Relaxed point defects in SbBiNb2O8 (P21)

Each is one defect in a periodic cell, named by the atoms that it adds and removes. Nearby atoms may have rearranged, and its site needn't be the most stable one. Unless it was free, the lattice is the bulk crystal's, which may come from another functional.

One interstitial Sb atom (Bi8Nb16O64Sb9, charge +4, atomic moments summing to 0.8 μB), loosely relaxed in r2SCAN:
97
Lattice="-0.1047 0 11.2673 -9.913 0 -5.5935 0 -11.8076 0" pbc="T T T"
Sb -9.662 -6.04 -5.383
O -8.398 -9.465 -4.716
O -8.271 -4.762 -4.591
O -9.123 -6.992 -3.63
O -8.501 -2.226 -3.229
Bi -7.384 0 -3.005
Bi -7.537 -5.823 -2.634
O -6.486 -8.106 -2.395
Nb -9.919 -2.971 -2.205
Nb -4.964 -2.863 -2.232
O -8.875 -9.443 -2
O -3.869 -9.333 -2.012
O -5.868 -1.082 -1.9
O -9.161 -4.719 -1.679
O -4.177 -4.584 -1.641
O -6.626 -10.598 -1.058
O -8.246 -6.983 -0.759
O -1.555 -3.562 -0.806
O -6.51 -3.544 -0.85
Nb -7.47 -8.863 -0.658
O -3.166 -6.902 -0.678
Nb -2.506 -8.794 -0.553
O -9.048 -2.248 -0.368
O -4.073 -2.232 -0.36
Sb -0.315 -11.776 -0.157
Sb -5.269 -0.017 -0.166
Sb -9.634 -5.899 0.179
Sb -4.69 -5.93 0.166
O -0.88 -8.196 0.346
O -5.947 -8.185 0.381
Nb -7.498 -2.932 0.556
Nb -2.619 -2.895 0.627
O -6.683 -1.069 0.788
O -1.71 -1.09 0.798
O -8.399 -9.506 0.859
O -3.471 -9.367 0.887
O -8.302 -4.707 1.074
O -3.383 -4.689 1.101
O -5.756 -10.617 1.743
O -0.831 -10.629 1.742
O -9.112 -7.045 1.945
O -4.226 -6.948 2.005
Nb -0.025 -8.896 2.113
Nb -5.171 -8.772 2.102
O -1.191 -3.579 2.067
O -6.131 -3.508 2.057
Nb -9.76 -9.005 2.204
O -8.535 -2.166 2.391
O -3.558 -2.206 2.417
Bi -2.463 -0.076 2.623
Bi -7.365 -11.749 2.685
Bi -7.661 -5.839 3.026
Bi -2.637 -5.762 2.972
O -1.524 -8.179 3.234
O -6.527 -8.185 3.256
Nb -5.024 -2.939 3.443
Nb -9.852 -2.832 3.504
O -4.008 -9.459 3.626
O -8.877 -9.57 3.707
O -5.839 -1.096 3.725
O -0.891 -1.13 3.682
O -9.312 -4.709 3.86
O -4.249 -4.72 3.972
O -1.747 -10.752 4.651
O -6.676 -10.663 4.66
Nb -2.521 -9.046 4.671
O -1.54 -3.574 4.822
O -6.519 -3.539 4.824
O -8.342 -7.036 4.892
Nb -7.439 -8.879 5.116
O -3.236 -6.923 5.119
O -4.079 -2.261 5.246
O -9.072 -2.303 5.264
Sb -0.237 -0.189 5.44
Sb -5.291 -0.093 5.491
Sb -4.793 -5.769 5.84
O -1.001 -8.247 5.985
O -5.954 -8.236 6.053
Nb -2.579 -2.928 6.198
Nb -7.564 -3 6.259
O -6.723 -1.115 6.446
O -1.675 -1.128 6.443
O -3.356 -9.164 6.568
O -3.411 -4.666 6.779
Sb -2.449 -7.458 7.092
O -5.789 -10.663 7.409
O -0.712 -10.694 7.365
O -4.313 -6.964 7.648
O -6.195 -3.585 7.688
O -1.3 -3.497 7.816
Nb -5.199 -8.889 7.883
O -3.663 -2.131 8.036
Bi -2.413 -11.717 8.277
O -1.526 -8.243 8.694
Bi -2.322 -5.115 9.018
O -0.934 -1.061 9.369
O -1.798 -10.607 10.249

O in place of one Nb atom (Bi8Nb15O65Sb8, charge +1), loosely relaxed in r2SCAN:
96
Lattice="-0.1047 0 11.2673 -9.913 0 -5.5935 0 -11.8076 0" pbc="T T T"
Sb -9.784 -5.945 -5.461
O -8.365 -4.767 -4.645
O -9.091 -6.987 -3.754
O -6.307 -3.539 -3.463
Nb -9.823 -8.848 -3.352
O -8.677 -2.281 -3.265
Bi -6.742 -11.142 -3.053
Bi -7.533 -5.788 -2.779
O -5.224 -9.175 -2.733
Nb -5.018 -2.904 -2.196
O -8.615 -9.395 -2
O -5.988 -8.242 -2.025
O -4.052 -9.759 -1.916
O -5.751 -0.974 -1.892
O -9.157 -4.746 -1.778
O -4.322 -4.694 -1.723
O -6.541 -10.601 -0.856
O -1.637 -3.579 -0.86
O -8.123 -7 -0.769
O -3.328 -7.015 -0.805
O -6.567 -3.428 -0.774
Nb -2.436 -8.852 -0.541
Nb -7.366 -8.847 -0.385
O -9.199 -2.376 -0.322
O -4.142 -2.312 -0.341
Sb -5.205 -0.13 -0.079
Sb -9.598 -6.043 0.2
Sb -4.761 -6.032 0.234
O -0.908 -8.28 0.382
O -5.898 -8.148 0.62
Nb -2.594 -2.968 0.574
Nb -7.611 -2.896 0.623
O -1.727 -1.097 0.78
O -6.797 -1.027 0.808
O -3.417 -9.467 0.915
O -8.284 -9.627 1.052
O -8.305 -4.73 1.094
O -3.416 -4.747 1.073
O -0.641 -10.61 1.73
O -5.677 -10.627 1.869
O -9.006 -7.026 1.941
O -4.048 -7.025 1.951
O -1.275 -3.615 2.061
O -6.231 -3.497 2.138
Nb -4.886 -8.893 2.301
O -8.694 -2.174 2.389
O -3.648 -2.293 2.459
Bi -2.292 -11.676 2.627
Bi -7.489 -11.518 2.581
Bi -2.583 -5.78 2.961
Bi -7.673 -5.706 3.056
O -1.278 -8.098 3.253
O -6.274 -8.15 3.369
Nb -0.064 -2.992 3.4
Nb -5.048 -2.987 3.469
O -6.025 -1.122 3.604
O -3.714 -9.47 3.693
O -8.745 -9.417 3.729
O -0.877 -1.113 3.702
O -9.375 -4.701 3.899
O -4.411 -4.884 4.01
O -1.438 -10.59 4.514
O -6.475 -10.567 4.644
O -8.611 -7.037 4.745
O -3.149 -7.011 4.849
O -1.83 -3.513 4.769
O -6.528 -3.481 4.941
Nb -7.46 -8.64 4.96
Nb -2.319 -8.911 5.085
O -9.209 -2.327 5.237
O -4.25 -1.827 5.203
Sb -5.58 -0.355 5.346
Sb -0.263 -0.167 5.431
O -6.243 -6.86 5.676
Sb -4.544 -6.043 5.784
O -0.732 -8.204 6.023
Nb -7.716 -2.945 6.273
Nb -2.623 -2.824 6.281
O -1.866 -0.97 6.313
O -7.014 -1.061 6.399
O -3.048 -9.623 6.563
O -8.034 -9.274 6.602
O -3.785 -4.459 6.597
O -4.966 -11.326 6.947
O -0.709 -10.608 7.504
O -4.151 -6.891 7.468
O -1.354 -3.494 7.589
Nb -0.101 -8.84 7.861
O -3.779 -2.18 7.987
Bi -2.788 -11.36 8.053
Bi -2.814 -5.807 8.642
O -1.508 -8.153 8.892
Nb -0.17 -2.85 9.031
O -1.076 -1.141 9.313
O -1.889 -10.625 10.201
Sb -0.469 -0.097 10.941

O in place of one Nb atom (Bi8Nb15O65Sb8, charge +3), loosely relaxed in r2SCAN:
96
Lattice="-0.1047 0 11.2673 -9.913 0 -5.5935 0 -11.8076 0" pbc="T T T"
Sb -9.759 -5.874 -5.481
O -8.357 -4.696 -4.635
O -9.162 -6.939 -3.711
O -6.28 -3.504 -3.421
Nb -9.872 -8.822 -3.328
O -8.576 -2.134 -3.251
Bi -7.137 -11.68 -3.027
Bi -7.538 -5.756 -2.843
O -5.964 -8.138 -2.329
Nb -9.903 -2.937 -2.211
O -8.563 -9.353 -2.088
O -4.135 -9.374 -2.143
Nb -4.995 -2.918 -2.13
O -9.074 -4.684 -1.714
O -4.267 -4.734 -1.712
O -5.934 -1.141 -1.742
O -6.505 -10.537 -1.026
O -3.342 -6.994 -0.866
O -8.159 -7.003 -0.839
O -1.552 -3.578 -0.782
O -6.445 -3.532 -0.634
Nb -2.413 -8.789 -0.499
Nb -7.451 -8.872 -0.437
O -9.066 -2.314 -0.337
O -4.057 -2.297 -0.33
Sb -5.314 -0.035 -0.039
Sb -9.575 -5.942 0.093
Sb -4.74 -5.924 0.13
O -5.981 -8.069 0.473
O -1.048 -8.164 0.555
Nb -2.564 -2.96 0.615
O -3.665 -9.458 0.667
Nb -7.553 -2.9 0.671
O -1.687 -1.087 0.85
O -8.55 -9.492 0.865
O -6.806 -1 0.915
O -8.336 -4.715 1.09
O -3.409 -4.72 1.076
O -0.705 -10.58 1.717
O -5.897 -10.534 1.733
O -4.092 -6.999 1.844
O -9.148 -7.04 1.873
O -1.17 -3.603 2.092
Nb -5.021 -8.796 2.168
O -6.182 -3.358 2.248
O -8.687 -2.173 2.429
O -3.535 -2.305 2.546
Bi -2.311 -11.765 2.68
Bi -7.37 -11.66 2.824
Bi -2.643 -5.868 2.957
Bi -7.694 -5.841 3.02
O -3.678 -9.485 3.307
O -6.335 -8.034 3.305
O -1.332 -8.173 3.4
Nb -4.998 -2.877 3.571
O -8.726 -9.429 3.65
O -0.841 -1.124 3.774
O -5.687 -0.894 3.758
O -9.333 -4.697 3.909
O -4.346 -4.842 4.068
O -1.27 -10.568 4.489
O -3.361 -7.181 4.685
O -8.602 -7.018 4.738
O -6.375 -10.411 4.772
O -1.7 -3.503 4.838
Nb -2.484 -9.128 4.929
Nb -7.494 -8.706 4.963
O -6.44 -3.479 4.972
O -9.139 -2.289 5.236
O -4.122 -1.76 5.407
Sb -0.172 -0.191 5.506
Sb -5.218 -0.021 5.575
O -3.633 -10.56 5.656
O -6.247 -6.895 5.807
Sb -4.533 -6.085 5.757
O -1.358 -8.366 6.262
Nb -7.621 -2.87 6.257
Nb -2.604 -2.884 6.296
O -6.848 -1.039 6.266
O -8.314 -9.249 6.511
O -1.706 -1.065 6.458
O -3.735 -4.538 6.662
O -5.321 -11.22 7.422
O -3.927 -6.992 7.381
O -0.768 -10.661 7.551
O -1.364 -3.521 7.686
Nb -0.188 -8.851 7.851
O -3.726 -2.147 8.106
Bi -2.565 -11.746 8.24
O -5.086 -8.763 8.34
Bi -2.705 -5.803 8.612
O -1.488 -8.135 9.007
Nb -0.129 -2.893 9.087
O -1.102 -1.118 9.387
O -1.896 -10.6 10.243
Sb -0.466 -0.02 11.049

O in place of one Nb atom (Bi8Nb15O65Sb8, charge -1), loosely relaxed in r2SCAN:
96
Lattice="-0.1047 0 11.2673 -9.913 0 -5.5935 0 -11.8076 0" pbc="T T T"
Sb -9.625 -5.979 -5.353
O -8.25 -4.709 -4.6
O -9.018 -6.994 -3.643
Nb -9.919 -8.86 -3.372
O -8.454 -2.13 -3.226
Bi -7.414 -11.695 -3.01
O -6.388 -8.029 -2.517
Bi -7.443 -6.037 -2.471
O -9.058 -9.945 -2.221
Nb -4.94 -2.874 -2.224
Nb -9.855 -2.844 -2.165
O -3.814 -9.387 -2.009
O -5.769 -0.97 -1.895
O -4.156 -4.572 -1.794
O -9.122 -4.502 -1.63
O -6.769 -10.817 -0.923
O -3.291 -6.967 -0.77
O -8.284 -6.929 -0.782
O -1.53 -3.489 -0.79
O -6.563 -3.345 -0.811
Nb -2.467 -8.846 -0.508
O -4.108 -2.188 -0.336
O -9.015 -1.741 -0.289
O -7.633 -9.926 -0.231
Sb -0.352 -11.805 -0.138
Sb -5.175 -0.209 -0.091
Sb -9.669 -5.992 0.152
O -0.961 -8.093 0.374
Sb -4.734 -6.121 0.356
O -8.579 -10.667 0.519
O -5.659 -7.962 0.568
Nb -2.576 -2.948 0.621
Nb -7.535 -2.907 0.675
O -1.788 -1.021 0.797
O -3.474 -9.496 0.87
O -6.586 -1.123 0.953
O -3.249 -4.7 1.108
O -8.406 -4.649 1.065
O -0.982 -10.515 1.551
O -5.848 -10.566 1.872
O -9.063 -7.062 1.891
O -3.974 -6.948 2.057
O -6.202 -3.518 2.071
O -1.126 -3.368 2.08
Nb -5.112 -8.814 2.156
O -8.635 -2.185 2.417
O -3.616 -2.166 2.407
Bi -2.428 -11.634 2.66
Bi -7.431 -11.722 2.762
Bi -7.644 -5.829 3.006
Bi -2.51 -5.772 3.034
O -6.395 -8.009 3.318
O -1.365 -8.04 3.29
O -8.685 -9.45 3.366
Nb -4.989 -2.922 3.455
O -3.754 -9.398 3.575
O -0.753 -0.886 3.671
O -5.833 -1.073 3.758
O -9.302 -4.724 3.868
O -4.202 -4.665 3.898
O -6.663 -10.63 4.664
O -1.643 -10.615 4.66
O -8.354 -6.976 4.847
O -6.531 -3.535 4.815
O -1.48 -3.351 4.841
O -3.244 -6.915 4.917
Nb -7.441 -8.831 5.03
Nb -2.529 -8.814 4.999
O -9.083 -2.287 5.25
O -4.099 -2.264 5.257
Sb -5.291 -0.063 5.501
Sb -0.336 -0.042 5.457
Sb -4.75 -5.951 5.821
O -0.854 -8.302 5.994
O -5.96 -8.188 6.005
Nb -7.586 -2.968 6.234
Nb -2.6 -2.93 6.238
O -8.57 -9.385 6.398
O -6.723 -1.076 6.408
O -1.708 -1.062 6.418
O -3.487 -9.353 6.48
O -3.392 -4.699 6.652
O -0.721 -10.75 7.299
O -5.816 -10.591 7.416
O -4.204 -6.929 7.572
O -6.17 -3.462 7.688
Nb -0.157 -8.822 7.787
O -1.32 -3.508 7.755
Nb -5.092 -8.828 7.879
O -3.647 -2.081 8.006
Bi -2.466 -11.724 8.269
Bi -2.707 -5.766 8.645
O -1.472 -8.142 8.85
Nb -0.085 -2.929 9.091
O -0.995 -1.07 9.365
O -1.716 -10.57 10.151

O in place of one Nb atom (Bi8Nb15O65Sb8, charge -3), loosely relaxed in r2SCAN:
96
Lattice="-0.1047 0 11.2673 -9.913 0 -5.5935 0 -11.8076 0" pbc="T T T"
Sb -9.613 -5.992 -5.377
O -8.267 -4.706 -4.621
O -8.999 -7.013 -3.677
Nb -9.915 -8.856 -3.36
O -8.523 -2.157 -3.245
Bi -7.44 -11.626 -2.941
O -6.339 -7.977 -2.511
Bi -7.47 -6.001 -2.475
O -8.953 -9.796 -2.167
Nb -9.89 -2.92 -2.189
Nb -4.946 -2.869 -2.199
O -3.787 -9.373 -2.03
O -5.862 -0.97 -1.856
O -9.253 -4.684 -1.761
O -4.158 -4.585 -1.833
O -6.861 -10.776 -0.787
O -8.26 -6.948 -0.784
O -3.248 -6.935 -0.765
O -6.477 -3.48 -0.802
O -1.54 -3.524 -0.835
Nb -2.442 -8.817 -0.543
O -9.001 -2.266 -0.395
O -4.096 -2.197 -0.364
Sb -0.334 -0.007 -0.154
Sb -5.253 -0.127 -0.078
O -7.387 -9.661 -0.001
Sb -9.668 -6.029 0.137
Sb -4.726 -6.106 0.331
O -0.911 -8.133 0.351
O -5.575 -7.961 0.536
Nb -7.537 -2.959 0.611
Nb -2.573 -2.963 0.583
O -1.764 -1.048 0.764
O -8.351 -10.166 0.928
O -3.42 -9.468 0.859
O -6.64 -1.141 0.92
O -8.35 -4.73 1.045
O -3.285 -4.699 1.087
O -0.902 -10.575 1.619
O -5.722 -10.643 1.884
O -9.021 -7.081 1.883
O -1.18 -3.439 2.033
Nb -5.086 -8.813 2.145
O -4.006 -6.915 2.072
O -6.198 -3.594 2.122
O -8.634 -2.21 2.373
O -3.631 -2.176 2.377
Bi -2.45 -11.699 2.632
Bi -7.479 -11.626 2.673
Bi -7.612 -5.827 2.974
Bi -2.521 -5.739 3.041
O -6.435 -8.077 3.266
O -1.361 -8.024 3.281
Nb -5.014 -2.909 3.435
O -8.773 -9.464 3.533
Nb -9.98 -2.919 3.47
O -3.772 -9.324 3.559
O -5.845 -1.084 3.747
O -0.905 -1.049 3.656
O -9.282 -4.728 3.83
O -4.204 -4.654 3.931
O -6.647 -10.615 4.633
O -1.73 -10.623 4.592
O -6.536 -3.517 4.842
O -1.569 -3.458 4.803
O -8.324 -6.977 4.853
O -3.226 -6.892 4.918
Nb -2.517 -8.822 5.002
Nb -7.445 -8.841 5.055
O -9.106 -2.294 5.232
O -4.13 -2.251 5.269
Sb -0.332 -0.001 5.414
Sb -5.327 -0.105 5.474
Sb -4.723 -5.916 5.819
O -0.874 -8.28 5.987
O -5.939 -8.181 6.001
Nb -7.599 -2.953 6.247
Nb -2.59 -2.881 6.214
O -8.518 -9.425 6.447
O -6.795 -1.037 6.412
O -1.783 -1.035 6.402
O -3.508 -9.374 6.459
O -3.408 -4.661 6.684
O -0.812 -10.644 7.373
O -5.855 -10.565 7.485
O -4.151 -6.927 7.555
O -1.317 -3.49 7.728
O -6.211 -3.425 7.7
Nb -0.105 -8.838 7.793
Nb -5.081 -8.803 7.864
O -3.683 -2.074 8.023
Bi -2.486 -11.697 8.28
Bi -2.673 -5.725 8.614
O -1.436 -8.119 8.849
O -0.982 -1.062 9.335
O -1.74 -10.591 10.19

O in place of one Nb atom (Bi8Nb15O65Sb8, charge -5), loosely relaxed in r2SCAN:
96
Lattice="-0.1047 0 11.2673 -9.913 0 -5.5935 0 -11.8076 0" pbc="T T T"
Sb -9.67 -6.035 -5.413
O -8.292 -4.732 -4.58
O -9.106 -6.909 -3.627
O -8.551 -2.194 -3.257
Bi -7.029 -11.482 -3.037
Bi -7.625 -5.639 -2.599
O -6.151 -9.114 -2.315
O -6.471 -7.706 -2.288
Nb -4.931 -2.959 -2.183
Nb -9.938 -2.832 -2.197
O -8.823 -9.331 -2.014
O -3.583 -9.581 -1.936
O -5.883 -1.159 -1.842
O -9.312 -4.651 -1.743
O -4.172 -4.737 -1.733
O -1.543 -3.443 -0.863
O -6.855 -10.849 -0.808
O -3.173 -6.965 -0.754
O -6.537 -3.645 -0.805
Nb -7.345 -8.776 -0.712
O -8.298 -6.888 -0.681
Nb -2.417 -8.916 -0.626
O -9.028 -2.29 -0.388
O -4.11 -2.318 -0.363
Sb -5.318 -0.096 -0.12
Sb -4.644 -5.947 0.109
Sb -9.759 -6.003 0.284
O -5.841 -8.266 0.398
O -0.791 -8.103 0.392
Nb -7.545 -2.974 0.593
Nb -2.534 -2.902 0.579
O -8.467 -9.332 0.824
O -1.727 -1.023 0.753
O -3.359 -9.461 0.904
O -6.641 -1.167 0.892
O -3.315 -4.72 1.004
O -8.397 -4.689 1.097
O -5.71 -10.671 1.83
O -0.739 -10.578 1.757
O -4.116 -6.98 1.923
O -9.141 -6.924 2.01
O -1.226 -3.474 2.042
O -6.193 -3.631 2.053
Nb -9.88 -8.879 2.217
Nb -5.005 -8.839 2.189
Nb -0.061 -8.784 2.175
O -8.537 -2.172 2.396
O -3.651 -2.16 2.36
Bi -2.392 -11.608 2.646
Bi -7.412 -11.731 2.689
Bi -2.638 -5.808 2.996
Bi -7.63 -5.714 3.048
O -6.407 -8.142 3.207
O -1.464 -8.064 3.238
Nb -5.006 -2.967 3.398
Nb -9.993 -2.824 3.428
O -8.763 -9.447 3.619
O -3.832 -9.411 3.601
O -5.989 -1.168 3.664
O -0.895 -1.018 3.68
O -4.258 -4.69 3.781
O -9.281 -4.665 3.876
O -1.559 -10.519 4.499
O -6.661 -10.669 4.684
O -6.599 -3.646 4.768
O -1.636 -3.443 4.764
O -8.295 -6.971 4.891
O -3.369 -6.976 4.858
Nb -7.357 -8.838 5.112
Nb -2.481 -8.798 5.067
O -4.247 -2.312 5.242
O -9.082 -2.348 5.29
Sb -5.196 -0.15 5.392
Sb -0.436 -0.005 5.553
O -5.85 -8.097 5.876
O -0.981 -8.066 6.015
Sb -4.8 -6.212 6.072
Nb -7.541 -2.956 6.201
Nb -2.654 -2.939 6.211
O -6.705 -1.146 6.309
O -1.997 -0.965 6.271
O -3.244 -9.695 6.455
O -8.373 -9.368 6.576
O -3.353 -4.707 6.66
O -5.22 -11.188 7.365
O -0.851 -10.548 7.35
O -3.997 -7.065 7.62
O -1.225 -3.37 7.619
O -6.267 -3.564 7.75
O -3.74 -2.217 8.002
Bi -2.987 -11.179 8.082
Bi -2.571 -5.929 8.599
O -1.396 -8.066 8.869
O -0.795 -1.049 9.366
O -1.516 -10.554 10.295
Sb -0.305 -0.083 11.071

O in place of one Nb atom (Bi8Nb15O65Sb8, charge -7), loosely relaxed in r2SCAN:
96
Lattice="-0.1047 0 11.2673 -9.913 0 -5.5935 0 -11.8076 0" pbc="T T T"
Sb -9.657 -6.068 -5.404
O -8.312 -4.73 -4.67
O -9.045 -6.958 -3.645
O -8.536 -2.288 -3.26
Bi -7.007 -11.183 -2.964
O -6.477 -9.101 -2.581
Bi -7.593 -5.544 -2.584
Nb -4.968 -2.873 -2.167
Nb -9.943 -2.83 -2.189
O -8.885 -9.365 -1.926
O -3.683 -9.646 -1.847
O -5.847 -1.12 -1.817
O -4.251 -4.757 -1.729
O -9.359 -4.653 -1.687
O -6.051 -6.906 -1.528
Nb -7.161 -8.591 -0.903
O -3.244 -7.001 -0.773
O -8.413 -6.927 -0.784
O -6.591 -3.684 -0.841
O -6.763 -10.736 -0.747
Nb -2.423 -8.928 -0.611
O -4.115 -2.377 -0.357
O -9.041 -2.282 -0.366
Sb -4.865 -5.957 -0.176
Sb -5.282 -0.031 -0.05
Sb -9.807 -5.993 0.243
O -0.835 -8.113 0.423
O -5.793 -8.409 0.466
Nb -7.549 -2.962 0.596
Nb -2.545 -2.994 0.576
O -1.737 -1.029 0.746
O -8.439 -9.232 0.805
O -3.293 -9.549 0.949
O -6.652 -1.161 0.859
O -8.386 -4.712 1.05
O -3.211 -4.747 1.008
O -0.719 -10.585 1.762
O -5.639 -10.754 1.864
O -9.184 -6.887 1.998
O -1.191 -3.449 2.036
Nb -9.784 -8.899 2.107
O -4.051 -7.107 2.059
O -6.227 -3.62 2.051
Nb -4.954 -8.806 2.228
Nb -0.04 -8.795 2.226
O -8.552 -2.184 2.377
O -3.654 -2.203 2.355
Bi -2.398 -11.593 2.612
Bi -7.379 -11.724 2.691
Bi -2.644 -5.81 2.942
Bi -7.637 -5.697 3.013
O -6.414 -8.195 3.225
O -1.465 -8.071 3.254
Nb -5.009 -2.986 3.404
O -8.778 -9.46 3.612
O -5.985 -1.193 3.643
O -3.829 -9.514 3.656
O -0.878 -1.012 3.673
O -9.281 -4.663 3.835
O -4.288 -4.731 3.751
O -1.565 -10.529 4.505
O -6.666 -10.687 4.69
O -1.663 -3.435 4.748
O -6.609 -3.676 4.752
O -8.308 -6.993 4.86
O -3.385 -7.001 4.868
Nb -7.383 -8.852 5.098
Nb -2.5 -8.809 5.064
O -4.253 -2.343 5.233
O -9.08 -2.319 5.26
Sb -5.199 -0.168 5.407
Sb -0.438 -0.013 5.54
O -5.887 -8.107 5.877
O -1.002 -8.049 6.014
Sb -4.785 -6.214 6.082
Nb -2.656 -2.961 6.219
Nb -7.537 -2.947 6.193
O -6.696 -1.177 6.251
O -1.997 -0.977 6.261
O -3.23 -9.681 6.491
O -8.401 -9.411 6.567
O -3.352 -4.727 6.631
O -0.83 -10.553 7.327
O -5.195 -11.211 7.354
O -3.974 -7.11 7.598
O -1.216 -3.379 7.595
O -6.257 -3.565 7.734
O -3.736 -2.232 8.002
Bi -2.986 -11.156 8.103
Bi -2.513 -6.073 8.629
O -1.433 -8.086 8.871
Nb -0.096 -2.825 9.024
O -0.827 -1.052 9.345
O -1.526 -10.555 10.265
O -1.629 -3.466 10.38
Sb -0.327 -0.101 11.061

O in place of one Nb atom (Bi8Nb15O65Sb8, charge +2, atomic moments summing to 0.9 μB), loosely relaxed in r2SCAN:
96
Lattice="-0.1047 0 11.2673 -9.913 0 -5.5935 0 -11.8076 0" pbc="T T T"
Sb -9.74 -5.955 -5.46
O -8.397 -4.68 -4.625
O -9.098 -6.987 -3.757
Nb -9.911 -8.859 -3.371
O -6.227 -3.524 -3.446
O -8.507 -2.09 -3.228
Bi -7.081 -11.686 -3.028
Bi -7.331 -5.826 -3.047
O -5.086 -8.863 -2.809
Nb -9.842 -2.921 -2.195
O -8.602 -9.389 -2.128
O -4.046 -9.423 -2.136
O -5.878 -8.028 -2.074
Nb -4.951 -2.915 -2.138
O -9.03 -4.671 -1.742
O -4.232 -4.716 -1.715
O -5.881 -1.128 -1.731
O -6.534 -10.551 -0.967
O -1.834 -10.611 -1.006
O -8.137 -7.006 -0.9
O -3.311 -6.944 -0.808
O -1.505 -3.567 -0.795
O -6.386 -3.53 -0.655
Nb -7.494 -8.858 -0.499
Nb -2.506 -8.791 -0.526
O -8.999 -2.353 -0.321
O -4.01 -2.302 -0.333
Sb -9.512 -5.86 -0.06
Sb -5.288 -0.008 -0.03
Sb -4.746 -5.873 0.127
O -1.096 -8.186 0.531
Nb -2.527 -2.981 0.619
O -8.681 -9.467 0.748
O -3.771 -9.374 0.666
O -6.175 -8.058 0.667
Nb -7.508 -2.94 0.659
O -1.69 -1.087 0.838
O -6.732 -1.045 0.922
O -8.269 -4.756 1.064
O -3.366 -4.733 1.078
O -0.774 -10.592 1.728
O -5.924 -10.552 1.8
O -9.163 -7.065 1.89
O -4.203 -6.966 1.915
O -1.126 -3.544 2.094
Nb -5.139 -8.783 2.191
O -6.093 -3.458 2.214
O -3.496 -2.277 2.533
O -8.566 -2.214 2.476
Bi -2.316 -0.058 2.701
Bi -7.391 -0.014 2.787
Bi -7.698 -5.902 3.02
Bi -2.663 -5.949 2.978
O -3.67 -9.464 3.245
O -1.382 -8.13 3.358
O -8.921 -9.622 3.549
O -6.338 -8.117 3.544
Nb -9.994 -2.899 3.512
Nb -4.954 -2.926 3.555
O -5.663 -0.937 3.732
O -0.788 -1.093 3.803
O -9.284 -4.718 3.906
O -4.259 -4.768 4.153
O -1.268 -10.513 4.508
O -3.505 -7.184 4.696
O -6.498 -10.543 4.793
Nb -2.579 -9.139 4.834
Nb -7.746 -8.966 4.813
O -8.544 -7.101 4.772
O -1.615 -3.48 4.834
O -6.462 -3.387 4.921
O -9.139 -2.264 5.263
O -4.098 -1.8 5.385
O -3.686 -10.577 5.552
Sb -5.231 -0.089 5.552
Sb -0.204 -0.056 5.586
Sb -4.47 -5.974 5.878
O -6.309 -6.256 6.093
O -1.455 -8.245 6.192
Nb -7.626 -2.887 6.262
Nb -2.528 -2.846 6.279
O -6.845 -1.057 6.284
O -1.735 -1.015 6.447
O -8.483 -9.376 6.46
O -3.584 -4.478 6.749
O -5.237 -11.308 7.405
O -0.902 -10.622 7.384
O -3.844 -6.966 7.416
Nb -0.343 -8.754 7.668
O -1.254 -3.451 7.667
O -3.677 -2.13 8.113
Bi -2.625 -11.729 8.268
Bi -2.631 -5.808 8.664
O -1.521 -8.124 8.992
O -1.036 -1.088 9.347
Sb -0.48 -0.002 11.043

O in place of one Nb atom (Bi8Nb15O65Sb8, charge -2, atomic moments summing to 0.9 μB), loosely relaxed in r2SCAN:
96
Lattice="-0.1047 0 11.2673 -9.913 0 -5.5935 0 -11.8076 0" pbc="T T T"
Sb -9.632 -5.992 -5.367
O -8.26 -4.72 -4.623
O -9.006 -7.017 -3.678
Nb -9.922 -8.855 -3.362
O -8.503 -2.163 -3.245
Bi -7.42 -11.668 -2.991
O -6.354 -8.011 -2.491
Bi -7.479 -6.045 -2.454
O -8.952 -9.805 -2.185
Nb -9.876 -2.93 -2.186
Nb -4.942 -2.885 -2.224
O -3.795 -9.388 -2.024
O -5.861 -0.971 -1.856
O -9.235 -4.672 -1.769
O -4.149 -4.572 -1.816
O -6.77 -10.687 -0.841
O -8.294 -6.981 -0.777
O -3.287 -6.949 -0.764
O -6.49 -3.473 -0.819
O -1.558 -3.491 -0.832
Nb -2.471 -8.827 -0.516
O -9.014 -2.238 -0.391
O -4.128 -2.155 -0.35
O -7.437 -9.609 -0.221
Sb -0.345 -11.803 -0.13
Sb -5.172 -0.25 -0.082
Sb -9.681 -6.05 0.156
O -0.951 -8.116 0.373
Sb -4.75 -6.135 0.352
O -5.622 -7.986 0.567
Nb -7.546 -2.979 0.602
Nb -2.571 -2.968 0.609
O -8.225 -10.02 0.748
O -1.795 -1.028 0.765
O -3.443 -9.482 0.887
O -6.637 -1.143 0.906
O -8.352 -4.731 1.036
O -3.297 -4.693 1.091
O -0.917 -10.571 1.619
O -5.783 -10.603 1.905
O -9.044 -7.054 1.903
O -1.181 -3.416 2.029
O -3.996 -6.931 2.07
O -6.195 -3.569 2.109
Nb -5.094 -8.824 2.186
O -8.614 -2.211 2.388
O -3.646 -2.164 2.385
Bi -2.451 -11.686 2.65
Bi -7.425 -11.727 2.736
Bi -7.63 -5.816 2.995
Bi -2.511 -5.774 3.045
O -6.409 -8.038 3.31
O -1.368 -8.028 3.291
Nb -5.004 -2.945 3.442
O -8.725 -9.441 3.454
Nb -9.987 -2.908 3.469
O -3.774 -9.35 3.589
O -0.875 -1.027 3.654
O -9.302 -4.719 3.842
O -5.868 -1.082 3.756
O -4.201 -4.67 3.919
O -1.714 -10.627 4.606
O -6.672 -10.643 4.654
O -6.534 -3.527 4.832
O -1.563 -3.444 4.797
O -8.347 -6.978 4.853
O -3.224 -6.905 4.924
Nb -7.451 -8.841 5.043
Nb -2.507 -8.833 5.013
O -9.094 -2.293 5.235
O -4.128 -2.244 5.262
Sb -0.316 -0.036 5.386
Sb -5.314 -0.092 5.499
Sb -4.721 -5.934 5.825
O -0.863 -8.254 6.008
O -5.959 -8.195 6.016
Nb -7.606 -2.974 6.238
Nb -2.59 -2.889 6.212
O -8.559 -9.421 6.41
O -6.774 -1.05 6.43
O -1.749 -1.036 6.394
O -3.492 -9.369 6.479
O -3.403 -4.67 6.679
O -0.765 -10.611 7.373
O -5.835 -10.587 7.456
O -4.179 -6.926 7.574
O -1.312 -3.482 7.725
O -6.193 -3.447 7.684
Nb -0.152 -8.796 7.833
Nb -5.085 -8.816 7.877
O -3.68 -2.063 8.016
Bi -2.444 -11.675 8.264
Bi -2.675 -5.74 8.628
O -1.469 -8.081 8.89
O -0.968 -1.049 9.337
O -1.724 -10.57 10.188
